Relaxed surfaces of ZnMgAs2 (P21/c)

Miller indices refer to the conventional cell with roughly a = 7.7 Å, b = 5.7 Å, c = 7.5 Å, beta = 91.0°. A slab's termination, or an adsorbate's site, needn't be the most stable one. Unless it was free, the lattice is the bulk crystal's, which may come from another functional.

A (100) slab (16 As, 8 Mg and 8 Zn atoms), relaxed in r2SCAN+rVV10 with the first 14 atoms held:
32
Lattice="5.6325 0 0 0 7.5552 0 0 0 28.1085" pbc="T T F"
Zn 2.627 0.39 11.218
Zn 0.189 4.167 11.218
As 3.649 2.661 11.511
As 4.799 6.438 11.511
As 0.833 0.015 12.944
As 1.983 3.793 12.944
Zn 5.443 2.286 13.237
Zn 3.006 6.064 13.237
Mg 2.588 2.038 14.871
Mg 0.228 5.815 14.871
As 4.832 3.467 15.322
As 3.617 7.245 15.322
As 0.8 2.436 16.845
As 2.016 6.213 16.845
As 4.844 3.77 7.46
As 3.604 7.547 7.46
Mg 2.752 2.293 7.592
Mg 0.064 6.07 7.592
As 0.787 2.953 9.17
As 2.029 6.73 9.17
Mg 5.261 0.674 9.534
Mg 3.188 4.451 9.534
Mg 5.358 0.085 17.301
Mg 3.091 3.863 17.301
Zn 2.435 0.021 18.891
Zn 0.381 3.799 18.891
As 3.645 2.131 19.221
As 4.804 5.908 19.221
Zn 0.161 1.645 20.314
Zn 2.655 5.423 20.314
As 2.049 3.164 20.783
As 0.768 6.942 20.783

A (001) slab (16 As, 8 Mg and 8 Zn atoms), relaxed in r2SCAN+rVV10:
32
Lattice="5.6325 0 0 0 7.7308 0 0 0 27.6195" pbc="T T F"
As 4.742 1.114 7.339
As 1.986 3.589 7.344
Mg 0.282 5.542 7.667
Zn 3.177 7.149 8.008
As 3.592 4.894 8.669
As 0.808 0.039 8.864
Zn 2.76 1.798 8.904
Mg 5.608 2.939 9.094
Mg 2.541 5.769 10.928
Zn 5.385 7.483 11.119
As 3.596 1.518 11.31
As 0.761 3.849 11.445
As 4.783 5.436 12.353
As 1.948 0.132 12.52
Zn 0.122 1.877 12.803
Mg 2.974 3.526 12.955
Mg 0.158 6.089 14.664
Zn 2.938 0.007 14.817
As 4.764 1.752 15.099
As 1.966 4.179 15.266
As 3.577 5.766 16.174
As 0.78 0.365 16.309
Zn 2.569 2.131 16.5
Mg 5.357 3.845 16.691
Mg 2.792 6.676 18.526
Zn 5.576 0.086 18.716
As 3.624 1.845 18.756
As 0.776 4.72 18.95
Zn 0.36 2.466 19.611
Mg 3.098 4.073 19.952
As 1.926 0.769 20.281
As 4.803 6.025 20.275

A (100) slab (48 As, 24 Mg and 24 Zn atoms), relaxed in r2SCAN+rVV10 with the first 40 atoms held:
96
Lattice="9.4237 0 0 2.6908 9.0314 0 0 0 35.9302" pbc="T T F"
As 7.97 1.431 13.348
As 2.302 2.714 13.348
As 4.604 5.946 13.348
As 8.359 7.23 13.348
As 2.431 0.814 14.871
As 6.186 2.097 14.871
As 8.488 5.33 14.871
As 2.82 6.613 14.871
Mg 9.357 0.235 15.322
Mg 1.552 4.385 15.322
Mg 5.991 4.751 15.322
Mg 7.609 8.901 15.322
Zn 3.013 2.01 16.955
Zn 7.498 2.314 16.955
Zn 9.07 6.526 16.955
Zn 4.132 6.829 16.955
As 9.93 2.851 17.249
As 4.222 4.187 17.249
As 6.564 7.367 17.249
As 10.28 8.703 17.249
As 3.785 0.348 18.681
As 6.126 3.528 18.681
As 9.842 4.864 18.681
As 2.759 8.043 18.681
Zn 6.216 0.885 18.975
Zn 1.278 1.189 18.975
Zn 2.85 5.401 18.975
Zn 7.335 5.705 18.975
Mg 4.357 2.964 20.609
Mg 8.796 3.33 20.609
Mg 10.415 7.479 20.609
Mg 5.43 7.845 20.609
As 7.528 1.102 21.059
As 1.86 2.385 21.059
As 4.162 5.617 21.059
As 7.917 6.9 21.059
As 1.989 0.485 22.582
As 5.745 1.768 22.582
As 8.047 5.001 22.582
As 2.378 6.284 22.582
As 9.011 6.104 6.813
As 6.412 2.11 7.183
Mg 6.783 4.754 7.191
Mg 1.819 4.888 7.211
Mg 8.522 8.583 7.422
Mg 8.948 1.198 7.477
As 4.343 5.741 7.533
As 1.9 2.305 7.608
Zn 4.173 2.104 8.679
Zn 9.465 6.674 9.167
Zn 4.698 7.363 9.229
Zn 7.601 2.563 9.347
As 7.058 7.814 9.534
As 4.357 4.391 9.626
As 10.724 8.899 9.586
As 10.095 2.855 9.685
As 10.231 5.054 10.839
As 4.233 0.806 10.879
As 6.442 4.023 10.881
As 3.232 8.254 10.975
Zn 7.775 6.086 11.215
Zn 6.642 1.098 11.323
Zn 1.777 1.409 11.324
Zn 3.179 5.709 11.331
Mg 5.88 8.186 12.841
Mg 4.799 3.284 12.886
Mg 9.242 3.652 12.91
Mg 10.853 7.799 12.911
Mg 10.53 4.063 23.02
Mg 5.55 4.431 23.044
Mg 11.609 8.947 23.019
Mg 7.159 8.56 23.089
Zn 7.169 2.006 24.599
Zn 8.571 6.306 24.606
Zn 3.706 6.616 24.607
Zn 2.573 1.629 24.715
As 3.906 3.692 25.049
As 9.807 8.492 24.955
As 9.541 2.661 25.091
As 6.116 6.908 25.051
As 9.677 4.86 26.245
As 5.991 3.324 26.304
As 11.739 7.847 26.344
As 5.981 8.932 26.396
Zn 2.747 5.151 26.583
Zn 5.65 0.351 26.701
Zn 0.883 1.041 26.763
Zn 6.175 5.61 27.251
As 8.448 5.41 28.322
As 6.006 1.973 28.397
Mg 10.824 6.516 28.453
Mg 4.517 8.163 28.508
Mg 8.53 2.826 28.719
Mg 3.565 2.961 28.739
As 3.936 5.605 28.748
As 1.337 1.61 29.117

A (100) slab (24 As, 12 Mg and 12 Zn atoms), relaxed in r2SCAN+rVV10 with the first 20 atoms held:
48
Lattice="5.6325 0 0 0 7.5552 0 0 0 35.8197" pbc="T T F"
Zn 5.443 2.286 13.237
Zn 3.006 6.064 13.237
Mg 2.588 2.038 14.871
Mg 0.228 5.815 14.871
As 4.832 3.467 15.322
As 3.617 7.245 15.322
As 0.8 2.436 16.845
As 2.016 6.213 16.845
Mg 5.404 0.088 17.295
Mg 3.044 3.865 17.295
Zn 0.189 3.617 18.929
Zn 2.627 7.394 18.929
As 3.649 2.11 19.223
As 4.799 5.888 19.223
As 1.983 3.242 20.655
As 0.833 7.02 20.655
Zn 5.443 1.735 20.949
Zn 3.006 5.513 20.949
Mg 2.588 1.487 22.582
Mg 0.228 5.265 22.582
As 3.598 0.023 7.471
As 4.851 3.8 7.471
Mg 2.755 2.328 7.603
Mg 0.061 6.105 7.603
As 0.791 2.983 9.182
As 2.025 6.76 9.182
Mg 5.246 0.709 9.545
Mg 3.202 4.487 9.545
Zn 2.59 0.426 11.238
Zn 0.227 4.203 11.238
As 3.661 2.677 11.505
As 4.788 6.455 11.505
As 0.823 0.017 12.949
As 1.993 3.794 12.949
As 4.845 2.909 23.031
As 3.603 6.687 23.031
As 0.821 1.894 24.566
As 1.995 5.671 24.566
Mg 3.104 3.332 25.004
Mg 5.345 7.11 25.004
Zn 0.389 3.269 26.601
Zn 2.427 7.047 26.601
As 3.646 1.597 26.927
As 4.803 5.374 26.927
Zn 0.159 1.113 28.025
Zn 2.658 4.89 28.025
As 2.051 2.63 28.489
As 0.766 6.407 28.489
